Relaxed structures: Cd(0001) on TaN-ended TaN(10−11) (tungsten carbide structure)

The metal film is strained to fit the substrate, and the learned potential PET-MAD placed it. DFT then relaxed the substrate's upper half and the film's two nearest planes, with the rest of the film rigid.

The strained film alone (48 Cd atoms), relaxed in r2SCAN+rVV10:
48
Lattice="5.153 -2.7372 0 7.1015 13.6862 0 0 0 29.9165" pbc="T T F"
Cd 5.255 2.496 15.842
Cd 7.608 7.075 15.835
Cd 5.347 -0.456 15.862
Cd 2.768 0.904 15.942
Cd 7.727 4.103 15.866
Cd 5.144 5.461 15.861
Cd 5.027 8.436 15.897
Cd 10.076 8.67 15.865
Cd 7.495 10.042 15.896
Cd 9.973 11.632 15.867
Cd 7.397 13.005 15.919
Cd 2.68 3.868 15.963
Cd 6.049 4.034 18.639
Cd 3.472 5.403 18.644
Cd 5.946 6.996 18.641
Cd 5.841 9.96 18.639
Cd 3.686 -0.527 18.653
Cd 1.102 0.838 18.651
Cd 6.157 1.069 18.661
Cd 3.586 2.433 18.653
Cd 8.516 5.632 18.65
Cd 8.418 8.588 18.654
Cd 10.889 10.191 18.651
Cd 8.317 11.554 18.671
Cd 5.348 -0.463 21.389
Cd 2.772 0.905 21.389
Cd 5.243 2.502 21.389
Cd 2.667 3.871 21.389
Cd 7.715 4.099 21.389
Cd 5.139 5.467 21.389
Cd 7.611 7.064 21.389
Cd 5.034 8.433 21.389
Cd 10.083 8.661 21.389
Cd 7.506 10.029 21.389
Cd 9.978 11.626 21.389
Cd 7.401 12.995 21.389
Cd 3.665 -0.539 24.174
Cd 1.089 0.829 24.174
Cd 6.137 1.057 24.174
Cd 3.561 2.426 24.174
Cd 6.032 4.023 24.174
Cd 3.456 5.391 24.174
Cd 8.504 5.619 24.174
Cd 5.928 6.988 24.174
Cd 8.4 8.585 24.174
Cd 5.823 9.953 24.174
Cd 10.872 10.181 24.174
Cd 8.295 11.55 24.174

The substrate's slab alone (40 N and 40 Ta atoms), relaxed in r2SCAN+rVV10:
80
Lattice="5.153 -2.7372 0 7.1015 13.6862 0 0 0 29.9165" pbc="T T F"
Ta 2.231 0.85 5.5
Ta 6.339 0.85 5.5
Ta 5.294 3.588 5.5
Ta 4.25 6.325 5.5
Ta 8.358 6.325 5.5
Ta 7.313 9.062 5.5
Ta 6.269 11.799 5.5
Ta 10.377 11.799 5.5
N 0.232 0.087 5.837
N 4.34 0.087 5.837
N 3.295 2.825 5.837
N 7.404 2.825 5.837
N 6.359 5.562 5.837
N 5.314 8.299 5.837
N 9.423 8.299 5.837
N 8.378 11.036 5.837
Ta 5.299 -1.114 7.373
Ta 4.254 1.623 7.373
Ta 3.21 4.36 7.373
Ta 7.318 4.36 7.373
Ta 6.273 7.097 7.373
Ta 5.229 9.835 7.373
Ta 9.337 9.835 7.373
Ta 8.292 12.572 7.373
N 2.211 0.843 7.665
N 6.319 0.843 7.665
N 5.274 3.58 7.665
N 4.23 6.318 7.665
N 8.338 6.318 7.665
N 7.293 9.055 7.665
N 6.249 11.792 7.665
N 10.357 11.792 7.665
Ta 3.205 -0.345 9.279
Ta 2.16 2.392 9.279
Ta 6.268 2.392 9.279
Ta 5.224 5.13 9.279
Ta 4.179 7.867 9.279
Ta 8.287 7.867 9.279
Ta 7.242 10.604 9.279
Ta 11.351 10.604 9.279
N 5.259 -1.129 9.597
N 4.214 1.608 9.597
N 3.169 4.346 9.597
N 7.278 4.346 9.597
N 6.233 7.083 9.597
N 5.188 9.82 9.597
N 9.297 9.82 9.597
N 8.252 12.557 9.597
Ta 1.105 0.423 11.195
Ta 5.213 0.423 11.195
Ta 4.169 3.16 11.195
Ta 3.124 5.898 11.195
Ta 7.232 5.898 11.195
Ta 6.188 8.635 11.195
Ta 10.296 8.635 11.195
Ta 9.251 11.372 11.195
N 3.166 -0.358 11.507
N 2.121 2.38 11.507
N 6.229 2.38 11.507
N 5.185 5.117 11.507
N 4.14 7.854 11.507
N 8.248 7.854 11.507
N 7.203 10.591 11.507
N 11.312 10.591 11.507
Ta 4.241 -1.514 13.068
Ta 3.197 1.223 13.068
Ta 2.152 3.96 13.068
Ta 6.26 3.96 13.068
Ta 5.216 6.698 13.068
Ta 9.324 6.698 13.068
Ta 8.279 9.435 13.068
Ta 7.234 12.172 13.068
N 0.96 0.37 13.332
N 5.068 0.37 13.332
N 4.024 3.107 13.332
N 8.132 3.107 13.332
N 7.087 5.844 13.332
N 6.042 8.582 13.332
N 10.151 8.581 13.332
N 9.106 11.319 13.332

The strained film alone (48 Cd atoms), relaxed in r2SCAN+rVV10:
48
Lattice="5.153 -2.7372 0 7.1015 13.6862 0 0 0 29.9165" pbc="T T F"
Cd 5.455 -0.368 15.698
Cd 2.879 1.001 15.697
Cd 5.35 2.598 15.698
Cd 2.774 3.967 15.697
Cd 7.822 4.195 15.697
Cd 5.246 5.563 15.698
Cd 7.718 7.16 15.697
Cd 5.141 8.529 15.698
Cd 10.189 8.757 15.698
Cd 7.613 10.125 15.697
Cd 10.085 11.722 15.697
Cd 7.508 13.091 15.697
Cd 3.746 -0.434 18.47
Cd 1.169 0.934 18.47
Cd 6.218 1.162 18.47
Cd 3.641 2.531 18.47
Cd 6.113 4.128 18.47
Cd 3.537 5.496 18.47
Cd 8.585 5.724 18.47
Cd 6.008 7.093 18.47
Cd 8.48 8.69 18.47
Cd 5.904 10.058 18.47
Cd 10.952 10.286 18.47
Cd 8.376 11.655 18.47
Cd 5.446 -0.367 21.195
Cd 2.869 1.002 21.195
Cd 5.341 2.599 21.195
Cd 2.765 3.967 21.195
Cd 7.813 4.196 21.195
Cd 5.236 5.564 21.195
Cd 7.708 7.161 21.195
Cd 5.132 8.529 21.195
Cd 10.18 8.758 21.195
Cd 7.604 10.126 21.195
Cd 10.075 11.723 21.195
Cd 7.499 13.092 21.195
Cd 3.763 -0.443 23.981
Cd 1.186 0.926 23.981
Cd 6.235 1.154 23.981
Cd 3.658 2.523 23.981
Cd 6.13 4.12 23.981
Cd 3.554 5.488 23.981
Cd 8.602 5.716 23.981
Cd 6.026 7.085 23.981
Cd 8.497 8.682 23.981
Cd 5.921 10.05 23.981
Cd 10.969 10.278 23.981
Cd 8.393 11.647 23.981
